Relaxed surfaces of CsZr6O6N3 (P-31m)

Miller indices refer to the conventional cell with roughly a = 5.7 Å, c = 9.4 Å. A slab's termination, or an adsorbate's site, needn't be the most stable one. Unless it was free, the lattice is the bulk crystal's, which may come from another functional.

A (0001) slab (4 Cs, 12 N, 24 O and 24 Zr atoms), relaxed in r2SCAN:
64
Lattice="5.5961 0 0 0 9.6927 0 0 0 36.1964" pbc="T T F"
Cs 5.525 0 8.503
O 1.815 0 10.69
O 4.658 1.599 10.726
O 4.658 8.094 10.726
O 1.834 3.235 10.79
O 4.625 4.846 10.811
O 1.834 6.457 10.79
Zr 0.925 4.846 11.743
Zr 3.726 3.178 11.778
Zr 3.726 6.515 11.778
Zr 3.657 0 11.871
Zr 0.924 1.589 11.861
Zr 0.924 8.104 11.861
N 5.566 3.26 13.135
N 2.768 4.846 13.124
N 5.566 6.432 13.135
N 5.556 0 13.165
N 2.786 1.659 13.154
N 2.786 8.033 13.154
Zr 1.865 0 14.448
Zr 4.62 1.591 14.476
Zr 1.818 3.178 14.479
Zr 4.644 4.846 14.48
Zr 1.818 6.515 14.479
Zr 4.62 8.102 14.476
O 3.705 3.27 15.511
O 0.938 4.846 15.495
O 3.705 6.423 15.511
O 3.716 0 15.586
O 0.886 1.628 15.555
O 0.886 8.064 15.555
Cs 0.06 0 18.088
Cs 2.738 4.846 18.109
O 1.912 3.218 20.641
O 4.678 4.846 20.61
O 1.912 6.475 20.641
O 1.86 0 20.702
O 4.689 1.577 20.686
O 4.689 8.116 20.686
Zr 3.75 0 21.716
Zr 0.98 1.668 21.717
Zr 3.775 3.255 21.72
Zr 0.933 4.846 21.749
Zr 3.775 6.437 21.72
Zr 0.98 8.024 21.717
N 0.012 3.187 23.043
N 2.839 4.846 23.031
N 0.012 6.506 23.043
N 0.03 0 23.072
N 2.829 1.586 23.061
N 2.829 8.107 23.061
Zr 1.874 3.257 24.335
Zr 4.737 4.846 24.325
Zr 1.874 6.435 24.335
Zr 4.668 1.669 24.418
Zr 4.668 8.024 24.418
Zr 1.873 0 24.454
O 3.769 0 25.385
O 0.964 1.611 25.407
O 0.964 8.082 25.407
O 3.736 3.247 25.47
O 0.983 4.846 25.506
O 3.736 6.445 25.47
Cs 2.869 4.846 27.694

A (2-1-13) slab (5 Cs, 15 N, 30 O and 30 Zr atoms), relaxed in r2SCAN with the first 32 atoms held:
80
Lattice="9.6927 0 0 4.8463 12.9859 0 0 0 26.1517" pbc="T T F"
Zr 4.846 5.959 11.228
O 3.251 4.521 11.278
O 6.442 4.521 11.278
O 9.693 4.543 11.252
Zr 8.057 5.936 11.255
Zr 11.328 5.936 11.255
N 3.231 7.56 11.392
N 6.462 7.56 11.392
N 9.693 7.56 11.392
Zr 8.057 9.184 11.53
Zr 11.328 9.184 11.53
O 6.442 10.599 11.507
O 9.693 10.576 11.533
O 12.943 10.599 11.507
Zr 4.846 9.161 11.557
Cs 9.693 0.163 12.46
O 1.596 2.713 13.413
O 4.846 2.735 13.387
O 8.097 2.713 13.413
Zr 3.211 4.128 13.389
Zr 6.482 4.128 13.389
Zr 9.693 4.15 13.362
N 4.846 5.751 13.527
N 8.077 5.751 13.527
N 11.308 5.751 13.527
O 8.097 8.79 13.642
O 11.288 8.79 13.642
Zr 3.211 7.375 13.665
Zr 6.482 7.375 13.665
Zr 9.693 7.352 13.692
O 4.846 8.768 13.668
Cs 9.693 11.34 14.595
Cs 9.693 3.841 8.457
O 8.11 6.341 9.04
O 11.275 6.341 9.04
O 4.846 6.389 9.064
N 4.846 9.382 9.243
N 8.081 9.385 9.225
N 11.304 9.385 9.225
Zr 3.22 7.756 9.264
Zr 6.473 7.756 9.264
Zr 9.693 7.777 9.268
O 4.846 12.21 9.334
O 8.086 12.205 9.275
O 11.299 12.205 9.275
Zr 6.469 10.996 9.49
Zr 9.693 10.962 9.506
Zr 12.916 10.996 9.49
Cs 4.846 1.815 10.487
Zr 1.683 2.329 15.509
Zr 8.01 2.329 15.509
Zr 4.846 2.417 15.548
O 3.206 0.815 15.626
O 6.487 0.815 15.626
O 9.693 0.879 15.593
N 3.167 3.96 15.617
N 6.526 3.96 15.617
N 9.693 3.914 15.69
O 9.693 6.905 15.746
O 3.249 6.98 15.763
O 6.444 6.98 15.763
Zr 4.846 5.458 15.853
Zr 8.023 5.59 15.861
Zr 11.362 5.59 15.861
Cs 4.846 9.45 16.893
Zr 3.245 0.475 17.611
Zr 6.448 0.475 17.611
Zr 9.693 0.52 17.587
O 9.693 12.259 17.696
N 1.591 2.152 17.788
N 8.101 2.152 17.788
Zr 3.275 3.727 17.791
Zr 6.417 3.727 17.791
Zr 9.693 3.75 17.818
N 4.846 2.08 17.903
O 6.445 12.328 17.914
O 12.941 12.328 17.914
O 8.089 5.069 17.961
O 11.296 5.069 17.961
O 4.846 5.118 18.051
